Relaxed structures: I4/mcm Ta5Si3(101) on I4/mmm TiGa3(112)

1 cell of Ta5Si3(101) on 2 of TiGa3(112), with [1-1-1] along [1-31]; the film is strained by +2.6% and −4.9% in the plane and +1.6% along its normal. The learned potential PET-MAD placed the film on the substrate, for up to three pairs of terminations. DFT then relaxed up to 6 Å on each side of the interface, with the rest of the substrate held and the rest of the film rigid, and the same atoms of each slab alone.

The interface (36 Ga, 18 Si, 30 Ta and 12 Ti atoms), relaxed in r2SCAN+rVV10:
96
Lattice="5.0985 5.3044 0 -5.0985 5.3044 0 0 0 40.32" pbc="T T F"
Ga -2.102 5.298 7.293
Ga 2.996 5.298 7.293
Ga 0.688 1.393 7.422
Ga 0.685 3.911 7.425
Ga 0.688 6.697 7.422
Ga 0.685 9.216 7.425
Ti -1.776 2.646 7.588
Ti -1.776 7.95 7.588
Ti -0.469 5.303 9.614
Ti 4.629 5.303 9.614
Ga -0.385 2.65 9.746
Ga -2.982 3.979 9.697
Ga 2.117 3.979 9.697
Ga -2.983 6.627 9.696
Ga 2.115 6.627 9.696
Ga -0.385 7.954 9.746
Ti 0.96 2.652 11.956
Ga -1.59 3.978 11.956
Ga 3.509 3.978 11.956
Ga -4.139 5.304 11.956
Ga 0.96 5.304 11.956
Ga -1.59 6.63 11.956
Ga 3.509 6.63 11.956
Ti 0.96 7.957 11.956
Ga -0.187 1.322 14.188
Ga -0.198 3.988 14.226
Ti -2.758 5.311 14.238
Ti 2.365 5.312 14.221
Ga -0.225 6.633 14.2
Ga 2.334 7.955 14.173
Ga -0.203 9.278 14.206
Ga 2.391 2.669 14.254
Ti -1.352 2.669 16.363
Ga 1.176 6.625 16.377
Ga 1.204 9.345 16.439
Ga 1.165 1.38 16.499
Ga 1.236 4.029 16.504
Ga -1.42 5.312 16.506
Ga 3.844 5.287 16.466
Ti -1.346 7.949 16.68
Ga 2.796 6.711 18.45
Ga -0.021 2.791 18.591
Ga 0.676 8.035 18.567
Ti -0.022 5.444 18.713
Ga -2.71 6.544 18.691
Ga 2.568 4.204 18.823
Ti 5.077 5.305 19.046
Ga -2.245 4.063 19.418
Ta -1.176 7.777 20.418
Ta 1.125 3.447 20.907
Ta 1.731 6.435 20.87
Si -0.699 1.687 20.951
Si 0.954 8.906 21.097
Ta -3.236 5.95 21.365
Si -0.63 5.508 21.524
Ta 3.905 4.759 22.012
Ta -1.893 3.44 22.471
Si -2.404 7.995 22.98
Ta 0.982 4.592 23.308
Ta 0.225 7.508 23.267
Si -4.08 4.599 23.428
Ta 0.248 1.724 23.563
Si 2.684 6.576 23.843
Ta -1.871 5.798 24.234
Ta 3.862 4.487 24.86
Si -0.678 3.731 25.238
Ta 1.777 8.567 25.53
Si -4.115 5.677 25.696
Ta 1.024 5.667 25.662
Ta 1.791 2.782 25.833
Si -0.671 7.623 26.094
Ta -1.229 1.558 26.509
Ta -1.867 5.582 27.148
Si 2.67 4.821 27.562
Ta 0.21 9.659 27.824
Si 1.02 1.467 27.979
Ta 0.966 6.77 27.978
Ta 0.209 3.879 28.131
Si -2.422 3.394 28.408
Ta -1.852 7.94 28.771
Ta -1.214 1.328 29.425
Si -0.653 5.87 29.834
Ta -3.305 5.398 30.062
Si 0.985 2.536 30.229
Ta 1.054 7.833 30.334
Ta 1.808 4.921 30.43
Si -0.671 9.718 30.632
Ta -1.204 3.696 31.174
Ta -1.894 7.645 31.663
Ta 0.164 1.083 32.203
Si 2.659 7.014 32.313
Ta 0.237 5.963 32.51
Si 0.977 3.5 32.703
Ta 0.761 8.938 32.694
Si -2.466 5.399 32.799
Ta 3.216 4.66 33.082

The strained slab of I4/mcm Ta5Si3(101) alone (18 Si and 30 Ta atoms), relaxed in r2SCAN+rVV10:
48
Lattice="5.0985 5.3044 0 -5.0985 5.3044 0 0 0 25.6" pbc="T T F"
Ta -1.311 7.737 6.503
Si -0.736 1.733 6.853
Ta 1.162 3.457 6.928
Si 0.947 8.889 6.905
Ta 1.687 6.438 7.073
Si -0.731 5.483 7.448
Ta -3.377 6.037 7.389
Ta 3.838 4.758 7.935
Ta -1.966 3.454 8.47
Si -2.462 8.017 8.99
Ta 0.17 7.536 9.21
Ta 0.919 4.603 9.279
Si -4.14 4.614 9.381
Ta 0.168 1.744 9.543
Si 2.614 6.563 9.764
Ta -1.926 5.813 10.204
Ta 3.81 4.495 10.823
Si -0.717 3.75 11.214
Ta 1.748 8.583 11.491
Ta 0.995 5.678 11.64
Si -4.158 5.682 11.666
Ta 1.755 2.787 11.807
Si -0.706 7.628 12.068
Ta -1.265 1.563 12.484
Ta -1.903 5.587 13.123
Si 2.634 4.827 13.537
Ta 0.175 9.665 13.799
Si 0.985 1.473 13.954
Ta 0.931 6.775 13.953
Ta 0.173 3.885 14.106
Si -2.458 3.4 14.383
Ta -1.887 7.946 14.746
Ta -1.25 1.334 15.399
Si -0.689 5.875 15.809
Ta -3.34 5.404 16.037
Si 0.949 2.542 16.204
Ta 1.019 7.838 16.309
Ta 1.773 4.927 16.404
Si -0.707 9.723 16.607
Ta -1.24 3.702 17.149
Ta -1.93 7.651 17.637
Ta 0.129 1.089 18.178
Si 2.624 7.02 18.288
Ta 0.202 5.969 18.484
Si 0.942 3.506 18.677
Ta 0.725 8.944 18.668
Si -2.502 5.404 18.773
Ta 3.18 4.665 19.056

The interface (36 Ga, 18 Si, 30 Ta and 12 Ti atoms), relaxed in r2SCAN+rVV10:
96
Lattice="5.0985 5.3044 0 -5.0985 5.3044 0 0 0 40.32" pbc="T T F"
Ga -2.102 5.298 7.316
Ga 2.996 5.298 7.316
Ga 0.688 1.393 7.445
Ga 0.685 3.911 7.448
Ga 0.688 6.697 7.445
Ga 0.685 9.216 7.448
Ti -1.776 2.646 7.611
Ti -1.776 7.95 7.611
Ti -0.469 5.303 9.636
Ti 4.629 5.303 9.636
Ga -2.982 3.979 9.72
Ga 2.117 3.979 9.72
Ga -2.983 6.627 9.718
Ga 2.115 6.627 9.718
Ga -0.385 2.65 9.769
Ga -0.385 7.954 9.769
Ti 0.96 2.652 11.978
Ga -1.59 3.978 11.978
Ga 3.509 3.978 11.978
Ga -4.139 5.304 11.978
Ga 0.96 5.304 11.978
Ga -1.59 6.63 11.978
Ga 3.509 6.63 11.978
Ti 0.96 7.957 11.978
Ga -0.209 1.325 14.221
Ga 2.363 2.655 14.192
Ga -0.205 3.982 14.225
Ga -0.199 6.636 14.229
Ga -0.197 9.282 14.226
Ti -2.725 5.31 14.255
Ti 2.363 5.307 14.253
Ga 2.423 7.958 14.274
Ga 1.235 4.062 16.369
Ga -3.872 6.556 16.366
Ti -1.396 7.978 16.436
Ga 1.219 9.287 16.441
Ga 1.208 6.625 16.476
Ga -1.307 5.309 16.574
Ga 3.796 5.315 16.556
Ti -1.309 2.651 16.751
Ga 0.968 2.667 18.375
Ga 0.232 8.002 18.475
Ga -2.605 4.077 18.729
Ga 2.53 6.509 18.709
Ti 0.153 0.16 18.917
Ga -2.171 6.531 18.898
Ti 0.17 5.094 18.958
Ga 3.104 3.947 19.118
Ta -0.928 2.71 20.142
Ta -0.302 6.97 20.802
Ta 1.878 2.642 21.104
Ta 2.626 5.611 21.247
Si 0.182 0.802 21.39
Ta -2.393 5.108 21.367
Si 1.9 8.035 21.402
Si 0.206 4.633 21.772
Ta -0.337 9.182 22.308
Ta -0.981 2.595 22.955
Si -1.568 7.128 23.219
Ta 1.853 3.748 23.597
Ta 1.123 6.672 23.56
Si -3.17 3.788 23.672
Ta -3.973 6.196 23.881
Si 3.561 5.684 24.122
Ta -0.992 4.988 24.529
Ta -0.317 8.941 25.148
Si 0.226 2.917 25.553
Ta 2.688 7.722 25.824
Si -3.222 4.832 25.978
Ta 1.929 4.833 25.978
Ta -2.411 7.246 26.131
Si 0.226 6.782 26.392
Ta -0.332 0.717 26.808
Ta -0.97 4.741 27.447
Si 3.567 3.981 27.861
Ta 1.107 8.819 28.123
Si -3.181 5.921 28.258
Ta 1.864 5.919 28.278
Ta 1.105 3.018 28.405
Si -1.527 2.553 28.685
Ta -0.956 7.09 29.076
Ta -0.321 0.5 29.74
Si 0.236 5.017 30.147
Ta -2.401 4.581 30.358
Si -3.214 7.007 30.529
Ta 1.952 6.997 30.596
Ta 2.705 4.092 30.66
Si 0.248 8.895 30.902
Ta -0.35 2.835 31.48
Ta -0.916 6.862 31.979
Ta -4.008 5.557 32.493
Si 3.555 6.008 32.489
Si 1.959 2.698 32.844
Ta 1.045 5.112 32.77
Ta 1.776 8.04 32.914
Si -1.589 4.606 33.065

The strained slab of I4/mcm Ta5Si3(101) alone (18 Si and 30 Ta atoms), relaxed in r2SCAN+rVV10:
48
Lattice="5.0985 5.3044 0 -5.0985 5.3044 0 0 0 25.92" pbc="T T F"
Ta -0.895 2.999 6.567
Ta -0.466 6.848 7.041
Si 0.209 0.804 7.277
Si 1.821 8.015 7.387
Ta 2.035 2.631 7.518
Ta 2.714 5.612 7.645
Ta -2.425 5.121 7.952
Si 0.244 4.671 8.165
Ta -0.296 9.189 8.528
Ta -1.009 2.575 9.17
Si -1.525 7.139 9.552
Ta 1.134 6.681 9.793
Ta 1.883 3.733 9.918
Si -3.188 3.767 9.993
Ta -3.987 6.188 10.162
Si 3.565 5.672 10.396
Ta -0.975 4.974 10.833
Ta -0.327 8.927 11.425
Si 0.224 2.902 11.838
Ta 2.688 7.714 12.112
Si -3.222 4.824 12.267
Ta 1.928 4.825 12.266
Ta -2.411 7.238 12.42
Si 0.226 6.774 12.681
Ta -0.333 0.709 13.096
Ta -0.971 4.733 13.735
Si 3.567 3.973 14.149
Ta 1.107 8.811 14.411
Si -3.181 5.913 14.547
Ta 1.863 5.911 14.567
Ta 1.104 3.01 14.694
Si -1.528 2.545 14.974
Ta -0.956 7.082 15.365
Ta -0.322 0.492 16.029
Si 0.236 5.009 16.436
Ta -2.401 4.573 16.647
Si -3.214 6.999 16.818
Ta 2.705 4.084 16.949
Ta 1.952 6.988 16.885
Si 0.247 8.887 17.191
Ta -0.351 2.827 17.769
Ta -0.916 6.853 18.268
Ta -4.008 5.548 18.782
Si 3.554 6 18.778
Si 1.959 2.69 19.133
Ta 1.045 5.103 19.059
Ta 1.776 8.032 19.203
Si -1.589 4.597 19.354

The interface (36 Ga, 18 Si, 30 Ta and 12 Ti atoms), relaxed in r2SCAN+rVV10:
96
Lattice="5.0985 5.3044 0 -5.0985 5.3044 0 0 0 40.32" pbc="T T F"
Ga -2.102 5.298 7.117
Ga 2.996 5.298 7.117
Ga 0.688 1.393 7.247
Ga 0.685 3.911 7.25
Ga 0.688 6.697 7.247
Ga 0.685 9.216 7.25
Ti -1.776 2.646 7.413
Ti -1.776 7.95 7.413
Ti -0.469 5.303 9.438
Ti 4.629 5.303 9.438
Ga -2.982 3.979 9.522
Ga 2.117 3.979 9.522
Ga -2.983 6.627 9.52
Ga 2.115 6.627 9.52
Ga -0.385 2.65 9.571
Ga -0.385 7.954 9.571
Ti 0.96 2.652 11.78
Ga -1.59 3.978 11.78
Ga 3.509 3.978 11.78
Ga -4.139 5.304 11.78
Ga 0.96 5.304 11.78
Ga -1.59 6.63 11.78
Ga 3.509 6.63 11.78
Ti 0.96 7.957 11.78
Ga -0.193 1.33 14.023
Ga 2.371 2.647 14.037
Ga -0.185 3.978 14.026
Ti -2.712 5.298 14.043
Ti 2.361 5.308 14.044
Ga -0.181 6.635 14.04
Ga 2.343 7.958 14.039
Ga -0.191 9.282 14.023
Ga 1.242 1.317 16.244
Ti -1.36 2.656 16.282
Ga 1.22 3.975 16.273
Ga -1.219 5.312 16.303
Ga 3.788 5.311 16.279
Ti -1.32 7.958 16.32
Ga 1.183 9.278 16.275
Ga 1.215 6.64 16.356
Ga 0.038 2.635 18.434
Ga -2.503 3.914 18.407
Ga 2.627 4.036 18.472
Ti -4.955 5.323 18.531
Ga -2.469 6.709 18.458
Ga 2.74 6.625 18.626
Ga -0.136 7.998 18.728
Ti 0.022 5.284 18.892
Ta -2.957 5.279 20.616
Ta 1.395 2.838 20.662
Si -1.132 3.522 20.655
Si 2.173 5.276 20.682
Ta 1.417 7.774 20.857
Si -1.208 7.385 21.18
Ta -0.744 1.155 21.493
Ta -0.054 5.295 22.178
Si 0.479 9.794 22.555
Ta 2.897 4.022 22.873
Ta -2.908 6.396 22.952
Si 2.14 6.434 23
Ta -2.152 3.544 23.179
Si 0.459 3.055 23.377
Ta -0.077 7.645 23.827
Ta -0.712 0.997 24.422
Si -1.258 5.569 24.859
Ta 1.367 5.089 25.149
Ta 2.111 2.199 25.258
Si 2.169 7.493 25.29
Ta -3.724 4.612 25.43
Si 3.824 4.132 25.693
Ta -0.716 3.371 26.109
Ta -0.078 7.395 26.748
Si 0.483 1.33 27.162
Ta 2.943 6.168 27.424
Si -2.965 3.28 27.579
Ta 2.187 3.279 27.578
Ta -2.154 5.693 27.731
Si 0.486 5.227 27.991
Ta -0.084 9.772 28.381
Ta -0.712 3.131 29.017
Si -1.279 7.722 29.438
Ta 1.362 7.219 29.675
Si -2.934 4.337 29.833
Ta 2.12 4.367 29.906
Ta -3.725 6.72 30.03
Si 3.818 6.26 30.285
Ta -0.757 5.518 30.676
Ta -0.057 9.506 31.291
Si 0.532 3.437 31.691
Ta -2.133 2.977 31.856
Ta -2.133 7.754 32.151
Ta 2.263 5.436 32.306
Si -3.042 5.347 32.471
Si 0.485 7.295 32.563
Ta -0.192 1.236 32.768
Ta -0.649 5.094 33.28

The strained slab of I4/mcm Ta5Si3(101) alone (18 Si and 30 Ta atoms), relaxed in r2SCAN+rVV10:
48
Lattice="5.0985 5.3044 0 -5.0985 5.3044 0 0 0 25.92" pbc="T T F"
Si -1.308 3.453 6.583
Ta -3.04 5.334 6.683
Si 2.212 5.358 6.74
Ta 1.304 2.947 6.808
Ta 1.358 7.821 7.116
Si -1.307 7.356 7.167
Ta -0.648 1.169 7.636
Ta -0.072 5.255 8.129
Si 0.535 9.799 8.75
Ta 2.942 3.997 8.938
Ta -2.885 6.391 9.019
Si 2.15 6.4 9.052
Ta -2.132 3.517 9.243
Si 0.502 3.061 9.439
Ta -0.064 7.592 9.884
Ta -0.697 1.018 10.517
Si -1.254 5.55 10.933
Ta 1.374 5.088 11.19
Ta -2.965 7.486 11.332
Si 2.171 7.487 11.358
Ta -3.715 4.605 11.508
Si 3.831 4.128 11.763
Ta -0.709 3.367 12.178
Ta -0.071 7.391 12.818
Si 0.49 1.326 13.232
Ta 2.95 6.164 13.494
Si -2.958 3.276 13.648
Ta 2.194 3.275 13.647
Ta -2.147 5.689 13.8
Si 0.493 5.223 14.061
Ta -0.077 9.768 14.45
Ta -0.705 3.127 15.086
Si -1.272 7.718 15.508
Ta 1.369 7.215 15.745
Si -2.927 4.333 15.903
Ta 2.127 4.363 15.976
Ta -3.718 6.716 16.1
Si 3.825 6.256 16.354
Ta -0.75 5.514 16.746
Ta -0.05 9.502 17.361
Si 0.539 3.433 17.76
Ta -2.126 2.973 17.926
Ta -2.126 7.75 18.22
Ta 2.27 5.433 18.375
Si -3.035 5.343 18.54
Si 0.492 7.291 18.633
Ta -0.185 1.232 18.838
Ta -0.642 5.09 19.35
